Relaxed structures from a DFT study of the Σ65 (11 3 0)[001] symmetric tilt grain boundary in bcc W

They can include metastable forms and reference structures, such as a clean host or a free molecule. Learned potentials proposed many of the starting structures, and made any amorphous part.

One form of the boundary (W102), relaxed in r2SCAN:
102
Lattice="3.169 0 0 -1.5845 18.066 0 0 0 28.9557" pbc="T T T"
W 0.976 15.974 0.124
W 0.982 2.944 0.654
W -0.575 7.911 0.863
W 0.991 12.895 0.934
W -0.625 17.96 1.324
W 2.59 4.866 1.795
W 1.014 9.839 1.876
W -0.604 14.835 1.976
W 2.532 1.855 2.577
W 1.021 6.815 2.876
W -0.575 11.786 2.907
W 0.959 16.833 3.114
W 1.028 3.747 3.843
W -0.542 8.752 3.922
W 0.979 13.692 3.936
W 0.885 0.741 4.449
W -0.485 5.725 4.824
W 1.103 10.728 4.846
W -0.602 15.595 4.838
W 2.377 2.565 6.088
W 0.792 7.753 6.088
W -0.792 12.753 6.088
W 0.792 17.46 6.088
W 0.481 10.728 7.33
W -0.982 15.595 7.339
W 2.07 5.725 7.352
W 0.699 0.741 7.728
W 0.605 13.692 8.241
W 0.557 3.747 8.333
W 2.127 8.752 8.254
W 0.625 16.833 9.062
W 0.564 6.815 9.3
W -1.01 11.786 9.269
W 2.221 1.855 9.6
W -0.98 14.835 10.2
W 0.571 9.839 10.301
W 2.164 4.866 10.381
W -0.96 17.96 10.852
W 0.593 12.895 11.242
W 2.16 7.911 11.313
W 0.602 2.944 11.522
W 0.609 15.974 12.053
W 2.165 10.961 12.29
W 0.582 5.986 12.367
W 2.196 0.991 12.728
W -0.995 14.011 13.196
W 0.571 9.033 13.327
W 2.174 4.055 13.459
W -0.973 17.075 13.926
W 0.582 12.08 14.287
W 2.165 7.105 14.364
W 0.609 2.092 14.602
W 0.602 15.122 15.132
W 2.16 10.155 15.341
W 0.593 5.171 15.412
W 2.209 0.106 15.802
W -1.005 13.2 16.273
W 0.571 8.227 16.353
W 2.189 3.231 16.454
W -0.948 16.211 17.055
W 2.159 6.28 17.385
W 0.564 11.251 17.354
W 0.625 1.233 17.592
W 0.557 14.319 18.321
W 0.605 4.374 18.414
W 2.127 9.314 18.4
W 0.699 17.325 18.927
W 2.187 2.471 19.315
W 0.481 7.338 19.324
W 2.07 12.341 19.302
W 0.792 0.606 20.566
W 2.377 5.313 20.566
W 0.792 10.313 20.566
W -0.792 15.501 20.566
W 2.567 2.471 21.817
W 1.103 7.338 21.808
W -0.485 12.341 21.83
W 0.885 17.325 22.205
W 0.979 4.374 22.718
W -0.542 9.314 22.732
W 1.028 14.319 22.811
W 0.959 1.233 23.54
W 2.594 6.28 23.747
W 1.021 11.251 23.778
W -0.637 16.211 24.078
W 2.565 3.231 24.678
W 1.014 8.227 24.779
W -0.579 13.2 24.859
W 2.544 0.106 25.33
W 0.991 5.171 25.72
W -0.575 10.155 25.791
W 0.982 15.122 26
W 0.976 2.092 26.531
W -0.58 7.105 26.768
W 1.002 12.08 26.845
W -0.612 17.075 27.206
W 2.58 4.055 27.673
W 1.013 9.033 27.805
W -0.589 14.011 27.937
W 2.557 0.991 28.404
W 1.002 5.986 28.765
W -0.58 10.961 28.842

One form of the boundary (W106), relaxed in r2SCAN:
106
Lattice="3.169 0 0 -1.5845 18.066 0 0 0 30.0835" pbc="T T T"
W 0.939 10.728 0.013
W -0.641 15.717 0.18
W 2.52 2.616 0.504
W 0.935 7.628 0.829
W -0.643 12.676 1.083
W 0.934 17.651 1.3
W 0.933 4.555 1.651
W -0.652 9.6 1.932
W 0.939 14.598 2.142
W 0.936 1.522 2.452
W 2.521 6.496 2.76
W 0.922 11.573 3.06
W -0.648 16.556 3.232
W 2.529 3.428 3.597
W 0.936 8.451 3.805
W -0.641 13.495 4.169
W 2.499 0.444 4.385
W 0.951 5.357 4.702
W -0.667 10.478 4.924
W 0.976 15.448 5.1
W 0.985 2.306 5.633
W 2.516 7.258 5.779
W 0.832 12.5 6.348
W -0.748 17.452 6.283
W 2.619 4.223 6.622
W 0.922 9.196 6.642
W 0.692 15.762 7.647
W 2.336 0.981 7.928
W 0.796 6.209 7.891
W -0.818 10.946 7.958
W -0.9 13.889 8.588
W 2.098 4.105 9.141
W 0.616 8.991 9.164
W -0.903 17.105 9.376
W 0.697 12.075 9.815
W 0.599 2.091 10.079
W 2.217 7.066 10.086
W 0.671 15.133 10.562
W 2.24 10.145 10.985
W 0.617 5.131 11.091
W 2.244 0.164 11.255
W -0.914 13.22 11.704
W 2.213 3.169 12.145
W 0.644 8.171 12.066
W -0.923 16.283 12.448
W 0.661 11.272 12.854
W 2.224 6.221 13.088
W 0.639 1.254 13.24
W 0.658 14.34 13.618
W 2.235 9.304 13.968
W 0.64 4.284 14.137
W 0.65 17.387 14.383
W -0.933 12.396 14.764
W 0.646 7.338 15.055
W 2.226 2.349 15.222
W -0.935 15.45 15.545
W 0.649 10.438 15.871
W 2.227 5.39 16.124
W 0.65 0.415 16.342
W 0.652 13.511 16.693
W 2.236 8.466 16.974
W 0.646 3.468 17.183
W 0.648 16.544 17.494
W -0.936 11.57 17.802
W 0.662 6.493 18.102
W 2.233 1.51 18.273
W -0.944 14.638 18.639
W 0.649 9.615 18.847
W 2.225 4.571 19.211
W -0.915 17.622 19.427
W 0.633 12.709 19.743
W 2.252 7.588 19.966
W 0.609 2.618 20.142
W 0.6 15.76 20.674
W -0.931 10.808 20.821
W 2.332 0.614 21.325
W 0.752 5.566 21.39
W 0.663 8.87 21.684
W -1.035 13.843 21.664
W 0.893 2.304 22.689
W 0.788 11.857 22.932
W 2.402 7.12 23
W -0.752 17.085 22.97
W 2.485 4.177 23.63
W 0.969 9.075 24.206
W -0.513 13.961 24.183
W 2.488 0.961 24.417
W 0.887 5.991 24.857
W -0.632 11 25.128
W 0.985 15.975 25.121
W 0.914 2.933 25.603
W -0.656 7.921 26.027
W 0.968 12.935 26.133
W -0.66 17.902 26.296
W 2.499 4.846 26.746
W 0.941 9.895 27.108
W -0.628 14.897 27.187
W 2.508 1.783 27.49
W 0.923 6.794 27.896
W -0.64 11.845 28.13
W 0.945 16.812 28.281
W 0.926 3.726 28.66
W -0.65 8.762 29.009
W 0.944 13.782 29.178
W 0.934 0.679 29.425
W 2.517 5.67 29.806

One form of the boundary (W106), relaxed in r2SCAN:
106
Lattice="3.169 0 0 -1.5845 18.066 0 0 0 30.0836" pbc="T T T"
W 1.436 14.423 0.014
W 1.442 1.405 0.268
W -0.143 6.417 0.593
W 1.434 11.382 0.917
W -0.146 16.371 1.084
W -0.14 3.363 1.374
W 1.443 8.354 1.756
W -0.151 13.317 2.002
W 3.028 0.271 2.171
W 1.451 5.307 2.52
W -0.153 10.287 2.899
W 1.433 15.254 3.051
W 1.454 2.239 3.285
W -0.131 7.25 3.691
W 1.421 12.202 3.993
W -0.148 17.204 4.073
W -0.122 4.187 4.434
W 1.452 9.197 4.884
W -0.175 14.164 5.047
W 3.033 1.112 5.154
W 1.463 6.1 5.577
W -0.193 11.124 6.059
W 1.425 16.099 6.052
W 1.49 3.042 6.324
W -0.111 8.072 6.763
W 1.306 13.138 6.997
W -0.176 18.024 6.974
W -0.108 4.856 7.55
W -0.026 1.913 8.181
W 1.544 10.014 8.21
W 0.004 15.241 8.248
W 1.484 6.729 8.491
W 1.713 0.163 9.497
W 1.827 13.256 9.516
W 1.624 3.467 9.79
W 0.044 8.419 9.855
W 1.723 16.291 10.359
W 0.192 11.339 10.506
W 1.768 6.416 11.039
W 0.125 1.445 11.215
W 0.159 14.39 11.437
W 1.706 9.477 11.753
W 0.151 4.462 11.969
W 0.143 17.484 12.334
W 1.736 12.461 12.541
W 0.144 7.523 12.907
W 1.714 2.54 13.078
W 1.728 15.529 13.379
W 0.144 10.555 13.687
W 1.731 5.565 13.997
W 0.14 0.567 14.207
W 0.14 13.588 14.488
W 1.726 8.618 14.838
W 0.149 3.643 15.056
W 0.142 16.661 15.31
W 1.727 11.649 15.635
W 0.15 6.684 15.958
W 1.731 1.695 16.126
W 1.725 14.703 16.416
W 0.142 9.712 16.797
W 1.736 4.749 17.044
W -1.443 17.795 17.213
W 0.134 12.759 17.562
W 1.737 7.779 17.941
W 0.152 2.812 18.093
W 0.131 15.827 18.327
W 1.715 10.816 18.733
W 0.164 5.864 19.035
W 1.733 0.862 19.114
W 1.706 13.879 19.476
W 0.132 8.869 19.926
W 1.759 3.902 20.089
W -1.448 16.954 20.196
W 0.121 11.966 20.619
W 0.159 1.967 21.094
W 1.777 6.942 21.101
W 0.095 15.024 21.365
W 1.695 9.994 21.805
W 1.761 0.042 22.016
W 0.278 4.928 22.039
W 1.693 13.21 22.592
W 1.61 16.153 23.222
W 1.581 2.825 23.29
W 0.04 8.052 23.252
W 0.101 11.337 23.533
W -0.129 17.903 24.538
W -0.242 4.81 24.558
W -0.04 14.599 24.832
W 1.54 9.647 24.897
W -0.139 1.775 25.401
W 1.393 6.727 25.548
W -0.183 11.65 26.08
W 1.46 16.621 26.256
W 1.426 3.676 26.479
W -0.122 8.589 26.795
W 1.433 13.604 27.011
W 1.442 0.582 27.375
W -0.151 5.605 27.583
W 1.441 10.543 27.949
W -0.13 15.526 28.12
W -0.143 2.537 28.42
W 1.441 7.511 28.728
W -0.146 12.501 29.039
W 1.444 17.499 29.249
W 1.445 4.478 29.53
W -0.142 9.448 29.88

One form of the boundary (W208), relaxed in r2SCAN:
208
Lattice="6.338 0 0 -1.5845 18.066 0 0 0 29.5309" pbc="T T T"
W -0.713 17.086 0.044
W 2.455 17.086 0.041
W 2.462 4.054 0.394
W 5.631 4.052 0.391
W 0.889 9.033 0.617
W 4.058 9.033 0.617
W -0.707 14.012 0.841
W 2.462 14.014 0.843
W 2.456 0.98 1.19
W 5.625 0.98 1.192
W 0.877 5.997 1.492
W 4.049 5.995 1.49
W -0.701 10.963 1.716
W 2.468 10.963 1.716
W 0.874 15.97 1.962
W 4.043 15.968 1.957
W 0.873 2.924 2.311
W 4.035 2.925 2.317
W 2.468 7.934 2.593
W 5.637 7.937 2.595
W 0.884 12.895 2.801
W 4.053 12.895 2.801
W -0.716 17.932 3.102
W 2.45 17.931 3.101
W 2.452 4.873 3.441
W 5.619 4.888 3.428
W 0.895 9.849 3.694
W 4.065 9.85 3.696
W -0.705 14.83 3.845
W 2.467 14.829 3.847
W 2.443 1.805 4.285
W 5.613 1.807 4.265
W 0.87 6.861 4.552
W 4.034 6.86 4.551
W -0.682 11.788 4.775
W 2.487 11.787 4.775
W 0.875 16.815 4.965
W 4.043 16.809 4.955
W 0.847 3.735 5.319
W 4.048 3.733 5.336
W -0.663 8.764 5.75
W 2.507 8.767 5.75
W 0.897 13.69 5.834
W 4.065 13.684 5.837
W 0.805 0.702 6.216
W 4.029 0.701 6.218
W 2.412 5.811 6.42
W 5.591 5.809 6.403
W 0.971 10.703 6.715
W 4.138 10.7 6.719
W -0.691 15.61 6.73
W 2.493 15.612 6.734
W 2.412 2.473 7.405
W 0.792 4.486 7.999
W 3.961 4.516 8.001
W 0.794 7.698 7.996
W 3.962 7.7 8.002
W -0.792 12.7 8
W 2.378 12.701 7.999
W 0.79 17.477 8
W 3.964 17.477 8
W 5.511 2.473 8.594
W 0.614 10.7 9.281
W 3.785 10.703 9.284
W -0.894 15.608 9.267
W 2.262 15.614 9.268
W 2.332 5.809 9.597
W 5.511 5.812 9.58
W 0.78 0.701 9.784
W 3.894 0.702 9.782
W 2.248 8.764 10.249
W 5.416 8.768 10.249
W 0.689 13.685 10.163
W 3.857 13.69 10.165
W 0.739 3.736 10.679
W 3.876 3.733 10.665
W 0.711 16.809 11.045
W 3.879 16.815 11.034
W -0.902 11.788 11.224
W 2.267 11.787 11.225
W 0.715 6.861 11.449
W 3.889 6.861 11.447
W 2.311 1.808 11.734
W 5.48 1.805 11.714
W -0.879 14.83 12.152
W 2.287 14.829 12.155
W 3.858 9.85 12.305
W 0.69 9.85 12.304
W 2.304 4.888 12.572
W 5.471 4.873 12.558
W -0.868 17.932 12.897
W 2.304 17.932 12.898
W 0.701 12.895 13.197
W 3.87 12.895 13.2
W 2.286 7.938 13.405
W 5.455 7.934 13.407
W 0.712 2.925 13.686
W 3.888 2.925 13.685
W 0.71 15.967 14.044
W 3.88 15.971 14.037
W -0.884 10.963 14.283
W 2.285 10.964 14.284
W 0.707 5.996 14.509
W 3.873 5.996 14.509
W 2.298 0.98 14.807
W 5.467 0.98 14.81
W -0.877 14.014 15.156
W 2.291 14.012 15.159
W 0.696 9.033 15.383
W 3.865 9.033 15.383
W 2.292 4.052 15.608
W 5.461 4.054 15.606
W -0.872 17.086 15.958
W 2.298 17.086 15.955
W 0.704 12.071 16.256
W 3.876 12.069 16.257
W 2.285 7.103 16.482
W 5.455 7.103 16.482
W 0.711 2.098 16.722
W 3.879 2.096 16.727
W 0.719 15.141 17.082
W 3.881 15.142 17.077
W -0.884 10.129 17.36
W 2.286 10.132 17.359
W 0.701 5.171 17.567
W 3.87 5.171 17.566
W 2.303 0.135 17.867
W 5.469 0.134 17.867
W -0.865 13.178 18.194
W 2.302 13.193 18.206
W 0.688 8.216 18.461
W 3.858 8.217 18.46
W 2.287 3.237 18.613
W 5.459 3.236 18.611
W -0.859 16.259 19.031
W 2.31 16.261 19.051
W 0.72 11.206 19.317
W 3.883 11.205 19.318
W 2.267 6.279 19.541
W 5.435 6.278 19.541
W 0.711 1.257 19.72
W 3.879 1.251 19.731
W 0.706 14.333 20.102
W 3.906 14.331 20.085
W 2.247 9.299 20.516
W 5.416 9.302 20.516
W 0.688 4.382 20.602
W 3.857 4.376 20.6
W 0.724 17.365 20.983
W 3.948 17.364 20.981
W -0.838 12.257 21.168
W 2.342 12.255 21.186
W 2.261 2.454 21.5
W 5.444 2.456 21.495
W 0.616 7.366 21.485
W 3.782 7.363 21.481
W 2.341 15.593 22.171
W 0.789 0.589 22.765
W 3.964 0.589 22.765
W 2.376 5.365 22.764
W 5.546 5.366 22.766
W 0.792 10.366 22.768
W 3.96 10.368 22.761
W 0.793 13.55 22.767
W 3.962 13.58 22.765
W -0.758 15.594 23.359
W 2.492 2.452 24.033
W 5.647 2.458 24.032
W 0.968 7.363 24.049
W 4.14 7.366 24.046
W -0.758 12.254 24.345
W 2.422 12.257 24.362
W 0.86 17.364 24.547
W 3.974 17.365 24.55
W 0.896 4.376 24.93
W 4.065 4.381 24.929
W -0.663 9.298 25.015
W 2.505 9.302 25.015
W 0.877 14.333 25.43
W 4.015 14.33 25.444
W 0.875 1.251 25.799
W 4.042 1.257 25.811
W 2.486 6.279 25.99
W 5.656 6.278 25.989
W 0.864 11.205 26.213
W 4.038 11.205 26.214
W -0.726 16.261 26.48
W 2.442 16.258 26.499
W 2.467 3.237 26.921
W 5.632 3.236 26.917
W 0.896 8.216 27.071
W 4.063 8.216 27.07
W -0.718 13.193 27.324
W 2.45 13.178 27.337
W 2.45 0.134 27.664
W 5.622 0.134 27.663
W 0.883 5.171 27.965
W 4.053 5.171 27.963
W -0.701 10.132 28.172
W 2.467 10.128 28.17
W 0.865 15.141 28.451
W 4.041 15.141 28.452
W 0.874 2.095 28.802
W 4.043 2.099 28.809
W 2.468 7.102 29.049
W 5.637 7.103 29.048
W 0.88 12.07 29.274
W 4.046 12.07 29.274

One form of the boundary (W108), relaxed in r2SCAN:
108
Lattice="3.169 0 0 -1.5845 18.066 0 0 0 30.6352" pbc="T T T"
W 0.596 15.575 0.131
W 0.596 2.491 0.593
W 2.162 7.494 0.832
W 0.584 12.514 0.935
W -0.975 17.528 1.318
W 2.174 4.432 1.738
W 0.583 9.437 1.868
W -0.983 14.47 2.042
W 2.188 1.4 2.536
W 0.577 6.369 2.823
W -0.993 11.384 2.898
W 0.622 16.439 3.222
W 0.584 3.321 3.703
W 2.156 8.306 3.84
W 0.599 13.33 3.915
W 0.635 0.321 4.469
W 2.151 5.272 4.81
W 0.572 10.269 4.863
W -0.962 15.324 5.037
W 2.146 2.208 5.74
W 0.545 7.213 5.878
W -0.982 12.187 5.883
W 0.7 17.294 6.364
W 0.499 4.165 6.749
W 2.062 9.205 6.786
W 0.597 14.098 6.772
W 0.792 1.069 8.02
W 2.377 6.177 8.02
W 0.792 11.237 8.02
W -0.792 15.968 8.02
W 1.086 4.165 9.292
W -0.478 9.205 9.255
W 0.988 14.098 9.269
W 0.885 17.294 9.676
W 1.04 7.213 10.163
W -0.603 12.187 10.158
W 2.608 2.208 10.301
W -0.622 15.324 11.004
W 2.603 5.272 11.231
W 1.012 10.269 11.178
W 0.95 0.321 11.572
W 0.986 13.33 12.126
W -0.571 8.306 12.201
W 1.001 3.321 12.338
W 0.962 16.439 12.819
W -0.591 11.384 13.143
W 1.007 6.369 13.218
W 2.566 1.4 13.504
W -0.602 14.47 13.998
W 1.001 9.437 14.172
W 2.579 4.432 14.302
W -0.609 17.528 14.723
W 1 12.514 15.106
W -0.577 7.494 15.209
W 0.988 2.491 15.448
W 0.988 15.575 15.91
W -0.577 10.572 16.149
W 1 5.552 16.252
W 2.56 0.538 16.635
W -0.59 13.634 17.056
W 1.001 8.629 17.186
W 2.567 3.596 17.36
W -0.603 16.666 17.854
W 1.007 11.697 18.14
W 2.578 6.682 18.215
W 0.962 1.627 18.539
W 1.001 14.745 19.02
W 0.986 4.736 19.233
W -0.571 9.76 19.157
W 0.95 17.745 19.786
W -0.566 12.794 20.127
W 1.012 7.797 20.181
W 2.547 2.742 20.354
W -0.561 15.858 21.057
W 2.566 5.879 21.201
W 1.04 10.853 21.195
W 0.885 0.772 21.682
W 0.988 3.968 22.09
W -0.478 8.861 22.103
W 1.086 13.901 22.067
W 2.377 2.098 23.338
W 0.792 6.829 23.338
W -0.792 11.889 23.338
W 0.792 16.997 23.338
W 0.597 3.968 24.587
W 2.062 8.861 24.573
W 0.499 13.901 24.609
W 0.7 0.772 24.994
W 2.187 5.879 25.475
W 0.545 10.853 25.481
W -1.023 15.858 25.619
W 2.207 2.742 26.322
W 0.572 7.797 26.495
W -1.018 12.794 26.549
W 0.635 17.745 26.89
W 0.599 4.736 27.443
W 2.156 9.76 27.519
W 0.584 14.745 27.656
W 0.622 1.627 28.137
W 2.176 6.682 28.461
W 0.577 11.697 28.536
W -0.981 16.666 28.822
W 2.186 3.596 29.316
W 0.583 8.629 29.49
W -0.995 13.634 29.62
W 2.194 0.538 30.041
W 0.584 5.552 30.424
W 2.162 10.572 30.527

The cleaved cell (W102), relaxed in r2SCAN:
102
Lattice="3.169 0 0 -1.5845 18.066 0 0 0 41.9557" pbc="T T F"
W 0.628 17.529 7.006
W -0.958 12.594 7.316
W 0.626 7.611 7.542
W 2.213 2.598 7.796
W -0.957 15.725 7.939
W 0.625 10.756 8.217
W 2.212 5.771 8.441
W 0.628 0.701 8.717
W 0.625 13.757 9.049
W 2.209 8.78 9.283
W 0.627 3.755 9.511
W 0.628 16.783 9.89
W -0.96 11.807 10.191
W 0.624 6.813 10.404
W 2.213 1.795 10.703
W -0.958 14.846 11.015
W 0.623 9.865 11.268
W 2.209 4.865 11.477
W -0.956 17.908 11.79
W 0.622 12.918 12.135
W 2.205 7.938 12.35
W 0.627 2.918 12.584
W 0.627 15.956 12.953
W 2.201 10.99 13.24
W 0.619 5.999 13.428
W 2.213 0.947 13.726
W -0.965 14.021 14.095
W 0.612 9.06 14.319
W 2.206 4.044 14.498
W -0.952 17.054 14.867
W 0.615 12.099 15.222
W 2.202 7.122 15.382
W 0.631 2.072 15.603
W 0.624 15.118 16.061
W 2.189 10.175 16.309
W 0.62 5.173 16.436
W 2.229 0.087 16.775
W -0.978 13.207 17.208
W 0.6 8.244 17.347
W 2.212 3.217 17.462
W -0.93 16.203 18.002
W 0.593 11.267 18.313
W 2.186 6.284 18.388
W 0.645 1.211 18.574
W 0.583 14.319 19.26
W 0.63 4.367 19.423
W 2.153 9.337 19.38
W 0.717 17.3 19.897
W 2.208 2.445 20.3
W 0.506 7.359 20.304
W -1.058 12.366 20.26
W 0.801 0.57 21.543
W 2.384 5.335 21.545
W 0.797 10.362 21.543
W -0.789 15.461 21.545
W 2.563 2.445 22.791
W 1.089 7.358 22.788
W -0.515 12.372 22.816
W 0.884 17.309 23.194
W 0.973 4.367 23.668
W -0.556 9.34 23.698
W 1.012 14.324 23.819
W 0.955 1.216 24.513
W 2.585 6.285 24.702
W 1.005 11.272 24.768
W -0.642 16.208 25.08
W 2.557 3.223 25.631
W 0.999 8.247 25.741
W -0.593 13.212 25.872
W 2.539 0.096 26.32
W 0.98 5.176 26.658
W -0.592 10.181 26.769
W 0.973 15.125 27.023
W 0.97 2.074 27.486
W -0.6 7.124 27.705
W 0.984 12.102 27.857
W -0.617 17.056 28.205
W 2.563 4.049 28.593
W 0.989 9.063 28.763
W -0.605 14.027 28.981
W 2.556 0.96 29.38
W 0.981 5.998 29.668
W -0.601 10.993 29.837
W 0.972 15.964 30.143
W 0.973 2.912 30.513
W -0.606 7.932 30.737
W 0.978 12.917 30.934
W -0.612 17.91 31.251
W 2.561 4.869 31.601
W 0.978 9.88 31.793
W -0.611 14.847 32.058
W 2.559 1.804 32.466
W 0.977 6.845 32.727
W -0.609 11.833 32.915
W 0.974 16.819 33.231
W 0.976 3.823 33.556
W -0.607 8.837 33.773
W 0.975 13.793 34.012
W 0.974 0.635 34.173
W 2.56 5.662 34.457
W 0.976 10.684 34.657
W -0.611 15.602 34.949

The cleaved cell (W102), relaxed in r2SCAN:
102
Lattice="3.169 0 0 -1.5845 18.066 0 0 0 41.9557" pbc="T T F"
W 0.629 10.669 6.75
W 2.215 5.664 6.977
W 0.631 0.599 7.25
W 2.214 8.841 7.646
W 0.629 13.749 7.578
W 0.63 3.815 7.87
W 0.631 16.847 8.193
W -0.956 11.856 8.491
W 0.63 6.847 8.696
W 2.217 1.811 8.952
W -0.954 14.868 9.322
W 0.628 9.883 9.622
W 2.215 4.872 9.823
W -0.951 17.905 10.131
W 0.627 12.936 10.511
W 2.212 7.942 10.683
W 0.633 2.907 10.906
W 0.633 15.963 11.277
W -0.962 11.005 11.568
W 0.625 6.005 11.75
W 2.219 0.957 12.034
W -0.96 14.036 12.432
W 0.616 9.071 12.657
W 2.211 4.052 12.822
W -0.948 17.068 13.2
W 0.621 12.111 13.569
W 2.205 7.132 13.71
W 0.636 2.08 13.926
W 0.63 15.134 14.395
W 2.197 10.19 14.642
W 0.626 5.185 14.76
W 2.234 0.1 15.096
W -0.973 13.225 15.546
W 0.606 8.257 15.676
W 2.217 3.23 15.782
W -0.926 16.22 16.334
W 2.189 6.297 16.712
W 0.598 11.282 16.651
W 0.65 1.225 16.897
W 0.588 14.333 17.603
W 2.16 9.35 17.713
W 0.635 4.382 17.751
W 0.717 17.32 18.23
W 2.219 2.461 18.62
W 0.517 7.371 18.629
W -1.055 12.379 18.601
W 0.797 0.6 19.873
W 2.383 5.349 19.871
W 0.797 10.357 19.87
W -0.783 15.496 19.877
W 2.545 2.466 21.12
W 1.086 7.373 21.114
W -0.512 12.373 21.159
W 0.88 17.318 21.514
W 0.959 4.385 21.995
W -0.559 9.349 22.043
W 1.013 14.332 22.147
W 0.947 1.229 22.845
W 2.575 6.298 23.034
W 1.002 11.281 23.103
W -0.645 16.22 23.414
W 2.549 3.233 23.96
W 0.993 8.258 24.072
W -0.598 13.223 24.206
W 2.533 0.102 24.64
W 0.972 5.188 24.985
W -0.597 10.19 25.11
W 0.97 15.131 25.348
W 0.962 2.09 25.816
W -0.609 7.135 26.041
W 0.978 12.11 26.193
W -0.623 17.074 26.548
W 2.554 4.058 26.926
W 0.981 9.074 27.097
W -0.611 14.035 27.319
W 2.549 0.966 27.692
W 0.973 6.013 27.992
W -0.608 11.006 28.182
W 0.965 15.967 28.452
W 0.965 2.933 28.838
W -0.613 7.954 29.075
W 0.97 12.927 29.277
W -0.621 17.931 29.627
W 2.552 4.88 29.945
W 0.969 9.878 30.142
W -0.619 14.867 30.394
W 2.548 1.812 30.727
W 0.968 6.823 31.018
W -0.617 11.805 31.252
W 0.965 16.802 31.498
W 0.966 3.771 31.912
W -0.616 8.786 32.143
W 0.966 13.751 32.314
W 0.965 0.705 32.714
W 2.551 5.784 32.982
W 0.967 10.74 33.189
W -0.619 15.705 33.47
W 2.548 2.626 33.627
W 0.968 7.623 33.884
W -0.618 12.704 34.245
W 0.965 17.545 34.446
W 0.967 14.514 35.206
